Relaxed point defects in La2ZrSe5 (Pnma)

Each is one defect in a periodic cell, named by the atoms that it adds and removes. Nearby atoms may have rearranged, and its site needn't be the most stable one. Unless it was free, the lattice is the bulk crystal's, which may come from another functional.

One interstitial H atom (HLa16Se40Zr8, charge +1), loosely relaxed in r2SCAN:
65
Lattice="0 8.5467 -7.7894 0 8.5467 7.7894 12.1419 0 0" pbc="T T T"
La 2.104 8.57 -7.409
Se 5.127 8.244 -6.468
Se 11.274 8.277 -5.213
Se 2.535 10.711 -5.208
Se 2.31 6.422 -5.038
Zr 12.033 10.796 -4.541
Se 6.038 10.696 -4.352
La 8.24 8.567 -4.291
La 4.051 8.536 -3.588
La 4 4.286 -3.517
Se 6.174 6.417 -3.487
La 3.975 12.838 -3.526
Zr 0.155 6.337 -3.309
Se 9.881 10.71 -2.766
Se 0.991 3.947 -2.553
Se 9.667 6.43 -2.617
Se 0.922 8.951 -2.628
Se 0.941 12.538 -2.567
H 2.122 9.624 -1.9
Se 7.017 3.986 -1.362
Se 7.012 8.871 -1.363
Se 6.988 12.506 -1.36
Se 3.542 6.477 -1.322
Se 3.55 14.966 -1.301
Se 3.8 2.147 -1.152
Se 3.732 10.658 -1.163
Zr 6.172 6.425 -0.601
Zr 6.179 14.959 -0.602
Se 0.073 6.433 -0.461
La 10.022 4.301 -0.38
La 10.01 8.557 -0.374
La 10.031 12.839 -0.398
Se 0.052 14.971 -0.43
La 2.148 4.28 0.35
Se 12.094 2.182 0.405
Se 12.099 10.682 0.419
La 2.093 12.842 0.39
La 2.091 8.5 0.53
Zr 5.975 2.145 0.575
Zr 5.999 10.676 0.605
Se 8.351 6.438 1.128
Se 8.372 14.961 1.133
Se 8.607 2.153 1.283
Se 5.127 4.595 1.327
Se 5.115 8.256 1.344
Se 8.609 10.703 1.291
Se 5.102 13.11 1.316
Se 11.174 4.652 2.518
Se 11.23 8.248 2.529
Se 11.248 13.138 2.544
Se 2.542 10.699 2.605
Se 2.296 6.406 2.767
Zr 12.053 10.682 3.305
La 8.189 4.291 3.507
La 8.203 8.562 3.519
Se 6.048 10.698 3.458
La 8.226 12.831 3.513
Se 6.139 6.423 4.316
La 3.987 8.563 4.299
Zr 0.107 6.437 4.488
Se 9.881 10.697 5.032
Se 9.623 6.427 5.192
Se 0.958 8.867 5.244
Se 7.026 8.858 6.435
La 10.039 8.564 7.41

One interstitial H atom (HLa16Se40Zr8, charge -1), relaxed in r2SCAN:
65
Lattice="0 8.5467 -7.7894 0 8.5467 7.7894 12.1419 0 0" pbc="T T T"
La 2.039 8.532 -7.438
Se 4.83 8.132 -6.508
H 7.094 9.076 -6.246
Se 11.233 8.255 -5.271
Se 2.516 10.68 -5.203
Se 2.246 6.345 -5.033
Zr 12.035 10.723 -4.509
La 8.206 8.616 -4.361
Se 6.022 10.631 -4.287
La 3.943 8.501 -3.577
La 3.978 4.246 -3.499
Se 6.136 6.41 -3.484
La 3.983 12.807 -3.544
Zr 0.113 6.403 -3.308
Se 9.871 10.719 -2.753
Se 9.631 6.444 -2.628
Se 0.947 8.851 -2.566
Se 0.986 12.503 -2.574
Se 0.952 3.959 -2.548
Se 7.046 3.946 -1.351
Se 6.985 12.513 -1.354
Se 3.506 14.912 -1.352
Se 3.579 6.401 -1.298
Se 7.057 8.827 -1.34
Se 3.792 10.652 -1.16
Se 3.838 2.101 -1.143
Zr 6.208 6.369 -0.596
Zr 6.117 14.938 -0.569
La 10.09 4.33 -0.425
Se 0.099 6.42 -0.44
La 10.039 8.556 -0.4
La 9.988 12.827 -0.382
Se 0.021 14.922 -0.446
Se 12.11 2.182 0.409
La 2.206 4.237 0.361
La 2.126 8.545 0.357
Se 12.087 10.692 0.417
La 2.116 12.798 0.357
Zr 5.966 10.64 0.58
Zr 6.139 1.926 0.69
Se 8.385 6.437 1.135
Se 8.326 14.935 1.144
Se 8.77 2.345 1.306
Se 5.126 8.213 1.341
Se 8.589 10.684 1.297
Se 5.093 13.078 1.339
Se 5.226 4.504 1.371
Se 11.196 8.25 2.533
Se 11.168 13.118 2.549
Se 11.218 4.628 2.552
Se 2.517 10.675 2.587
Se 2.298 6.402 2.726
Zr 12.032 10.686 3.29
La 8.159 4.294 3.483
La 8.203 8.547 3.513
Se 6.02 10.655 3.464
La 8.18 12.821 3.532
Se 6.122 6.445 4.349
La 3.931 8.539 4.266
Zr 0.117 6.39 4.476
Se 9.871 10.676 5.033
Se 9.629 6.415 5.183
Se 0.941 8.844 5.222
Se 7.096 8.797 6.491
La 10.018 8.563 7.434
